Relaxed structures from a DFT study of a free-standing 1.82 nm thick (110) film of NiAl (Pm-3m); 9 atomic layers, with 8.6 O atoms/nm² adsorbed in an ordered layer on the top face

They can include metastable forms, forms that only their symmetry keeps from distorting, and reference structures, such as a clean host or a free molecule. Many lattices were held, and may come from another functional.

A film (9 Al, 9 Ni and 1 O atoms), relaxed in PBEsol:
19
Lattice="2.8616 0 0 0 4.0469 0 0 0 31.2" pbc="T T F"
Al 1.434 2.033 7.411
Ni 0.003 0.011 7.601
Al 1.433 0.01 9.515
Ni 0.003 2.035 9.536
Ni 0.001 4.046 11.531
Al 1.432 2.024 11.55
Ni 2.86 2.02 13.575
Al 1.429 4.045 13.567
Ni 2.858 0.007 15.595
Al 1.427 2.026 15.599
Ni 2.855 2.006 17.625
Al 1.424 4.033 17.622
Ni 2.852 4.021 19.643
Al 1.421 2.005 19.659
Al 1.419 0.001 21.638
Ni 2.849 2.032 21.719
Ni 2.847 3.903 23.633
Al 1.416 2.034 23.761
O 1.416 0.583 24.748

A film (9 Al, 9 Ni and 1 O atoms), relaxed in PBEsol:
19
Lattice="2.8616 0 0 0 4.0469 0 0 0 31.2" pbc="T T F"
Al 1.426 2.011 7.462
Ni 2.857 4.034 7.651
Ni 2.857 2.006 9.585
Al 1.426 4.03 9.564
Al 1.426 2 11.598
Ni 2.856 4.027 11.579
Ni 2.856 1.977 13.62
Al 1.425 3.999 13.614
Al 1.425 1.944 15.644
Ni 2.856 3.963 15.641
Ni 2.856 1.944 17.669
Al 1.425 3.963 17.664
Al 1.425 1.916 19.7
Ni 2.856 3.948 19.682
Al 1.426 3.905 21.678
Ni 2.856 1.872 21.758
Ni 2.857 4.038 23.671
Al 1.426 1.861 23.802
O 1.426 3.311 24.787

A film (9 Al, 9 Ni and 1 O atoms), relaxed in PBEsol:
19
Lattice="2.8616 0 0 0 4.0469 0 0 0 31.2" pbc="T T F"
Al 1.431 2.026 7.439
Ni 0 0.001 7.632
Al 1.43 0.004 9.547
Ni 2.861 2.027 9.562
Ni 2.86 0.006 11.563
Al 1.429 2.028 11.578
Ni 2.859 2.022 13.606
Al 1.428 4.043 13.594
Al 1.427 2.002 15.629
Ni 2.857 4.023 15.617
Ni 2.856 1.985 17.649
Al 1.425 4.009 17.649
Al 1.423 1.96 19.679
Ni 2.854 3.998 19.68
Ni 2.853 1.905 21.739
Al 1.421 3.925 21.657
Ni 2.851 3.739 23.517
Al 1.419 1.782 24.037
O 2.85 1.099 24.847

A film (9 Al, 9 Ni and 1 O atoms), relaxed in PBEsol:
19
Lattice="2.8616 0 0 0 4.0469 0 0 0 31.2" pbc="T T F"
Al 1.427 2.029 7.411
Ni 2.858 0.006 7.604
Al 1.427 0.002 9.518
Ni 2.858 2.027 9.534
Ni 2.858 4.039 11.534
Al 1.427 2.015 11.551
Ni 2.857 1.995 13.578
Al 1.427 4.022 13.566
Al 1.425 1.991 15.6
Ni 2.857 4.018 15.59
Ni 2.856 1.972 17.62
Al 1.425 3.991 17.621
Al 1.425 1.92 19.657
Ni 2.855 3.929 19.651
Al 1.424 3.957 21.631
Ni 2.855 1.922 21.716
Ni 2.855 0.06 23.491
Al 1.423 2.015 24.011
O 2.854 2.698 24.82

A film (9 Al, 9 Ni and 1 O atoms), relaxed in r2SCAN:
19
Lattice="2.8616 0 0 0 4.0469 0 0 0 31.2" pbc="T T F"
Al 1.441 2.025 7.434
Ni 0.01 0.001 7.615
Al 1.441 0.002 9.528
Ni 0.01 2.026 9.55
Ni 0.01 0.006 11.547
Al 1.441 2.028 11.562
Al 1.441 0 13.58
Ni 0.01 2.025 13.589
Al 1.441 2.012 15.612
Ni 0.01 4.032 15.606
Ni 0.01 2.013 17.633
Al 1.441 4.038 17.634
Ni 0.01 0.016 19.666
Al 1.441 2.024 19.667
Al 1.441 4.008 21.643
Ni 0.01 1.992 21.722
Ni 0.01 3.831 23.504
Al 1.441 1.875 24.031
O 0.01 1.21 24.827
